Relaxed structures: P63/mmc Re(0001) on Fm-3m LaSb(100)

10 cells of Re(0001) on 3 of LaSb(100), with [1-100] along [011]; the film is strained by +0.8% and −3.0% in the plane and +0.7% along its normal. The learned potential PET-MAD placed the film on the substrate, for up to three pairs of terminations. DFT then relaxed up to 6 Å on each side of the interface, with the rest of the substrate held and the rest of the film rigid, and the same atoms of each slab alone.

The interface (La12Re60Sb12), relaxed in r2SCAN+rVV10:
84
Lattice="4.6235 0 0 0 13.8706 0 0 0 38.4" pbc="T T F"
Sb 4.62 0.015 7.439
Sb 4.62 4.638 7.439
Sb 4.62 9.261 7.439
La 2.312 2.329 7.6
La 2.312 6.953 7.6
La 2.312 11.577 7.6
La 0.005 0.013 10.728
La 0.005 4.637 10.728
La 0.005 9.26 10.728
Sb 2.307 2.323 10.758
Sb 2.307 6.946 10.758
Sb 2.307 11.57 10.758
Sb 4.619 4.632 13.942
La 2.32 2.319 14.007
La 2.32 6.945 14.007
Sb 0.008 9.265 13.973
La 2.31 11.567 14.012
Sb 0.008 13.869 13.973
La 0.068 4.628 17.14
La 4.614 0.051 17.196
La 4.615 9.206 17.195
Sb 2.366 2.356 17.354
Sb 2.367 6.901 17.355
Sb 2.24 11.563 17.47
Re 1.21 1.866 19.87
Re 3.522 3.208 19.881
Re 3.521 6.041 19.881
Re 1.21 7.384 19.871
Re 1.265 10.196 19.9
Re 3.588 11.56 19.911
Re 1.265 12.924 19.9
Re 3.515 0.478 19.997
Re 1.244 4.625 19.991
Re 3.514 8.772 19.996
Re 1.986 3.217 22.033
Re 4.282 4.625 22.043
Re 1.986 6.032 22.033
Re 1.994 11.56 22.015
Re 1.97 0.465 22.052
Re 4.296 1.863 22.059
Re 4.296 7.386 22.059
Re 1.97 8.784 22.052
Re 4.304 10.172 22.066
Re 4.304 12.947 22.067
Re 1.224 4.625 24.34
Re 3.535 0.462 24.36
Re 1.222 1.85 24.371
Re 3.535 3.24 24.374
Re 3.535 6.009 24.374
Re 1.222 7.4 24.37
Re 3.535 8.787 24.36
Re 1.224 10.174 24.367
Re 3.527 11.56 24.375
Re 1.224 12.947 24.367
Re 1.963 0.463 26.552
Re 4.275 1.85 26.552
Re 1.963 3.237 26.552
Re 4.275 4.625 26.552
Re 1.963 6.012 26.552
Re 4.275 7.399 26.552
Re 1.963 8.786 26.552
Re 4.275 10.173 26.552
Re 1.963 11.56 26.552
Re 4.275 12.947 26.552
Re 3.517 0.466 28.819
Re 1.206 1.853 28.819
Re 3.517 3.24 28.819
Re 1.206 4.628 28.819
Re 3.517 6.015 28.819
Re 1.206 7.402 28.819
Re 3.517 8.789 28.819
Re 1.206 10.176 28.819
Re 3.517 11.563 28.819
Re 1.206 12.95 28.819
Re 1.955 0.466 30.966
Re 4.267 1.853 30.966
Re 1.955 3.24 30.966
Re 4.267 4.627 30.966
Re 1.955 6.014 30.966
Re 4.267 7.401 30.966
Re 1.955 8.788 30.966
Re 4.267 10.175 30.966
Re 1.955 11.562 30.966
Re 4.267 12.949 30.966

The strained slab of P63/mmc Re(0001) alone (Re60), relaxed in r2SCAN+rVV10:
60
Lattice="4.6235 0 0 0 13.8706 0 0 0 25.6" pbc="T T F"
Re 3.571 0.461 7.276
Re 1.26 1.848 7.276
Re 3.571 3.235 7.276
Re 1.26 4.622 7.276
Re 3.571 6.009 7.276
Re 1.26 7.396 7.276
Re 3.571 8.784 7.276
Re 1.26 10.171 7.276
Re 3.571 11.558 7.276
Re 1.26 12.945 7.276
Re 2.022 0.461 9.397
Re 4.334 1.848 9.397
Re 2.022 3.235 9.397
Re 4.334 4.622 9.397
Re 2.022 6.009 9.397
Re 4.334 7.396 9.397
Re 2.022 8.784 9.397
Re 4.334 10.171 9.397
Re 2.022 11.558 9.397
Re 4.334 12.945 9.397
Re 3.569 0.461 11.714
Re 1.257 1.848 11.714
Re 3.569 3.235 11.714
Re 1.257 4.622 11.714
Re 3.569 6.01 11.714
Re 1.257 7.397 11.714
Re 3.569 8.784 11.714
Re 1.257 10.171 11.714
Re 3.569 11.558 11.714
Re 1.257 12.945 11.714
Re 1.984 0.461 13.916
Re 4.296 1.848 13.916
Re 1.984 3.235 13.916
Re 4.296 4.622 13.916
Re 1.984 6.009 13.916
Re 4.296 7.396 13.916
Re 1.984 8.783 13.916
Re 4.296 10.171 13.916
Re 1.984 11.558 13.916
Re 4.296 12.945 13.916
Re 3.539 0.464 16.183
Re 1.227 1.851 16.183
Re 3.539 3.238 16.183
Re 1.227 4.625 16.183
Re 3.539 6.012 16.183
Re 1.227 7.399 16.183
Re 3.539 8.786 16.183
Re 1.227 10.174 16.183
Re 3.539 11.561 16.183
Re 1.227 12.948 16.183
Re 1.977 0.463 18.33
Re 4.289 1.85 18.33
Re 1.977 3.237 18.33
Re 4.289 4.624 18.33
Re 1.977 6.011 18.33
Re 4.289 7.399 18.33
Re 1.977 8.786 18.33
Re 4.289 10.173 18.33
Re 1.977 11.56 18.33
Re 4.289 12.947 18.33
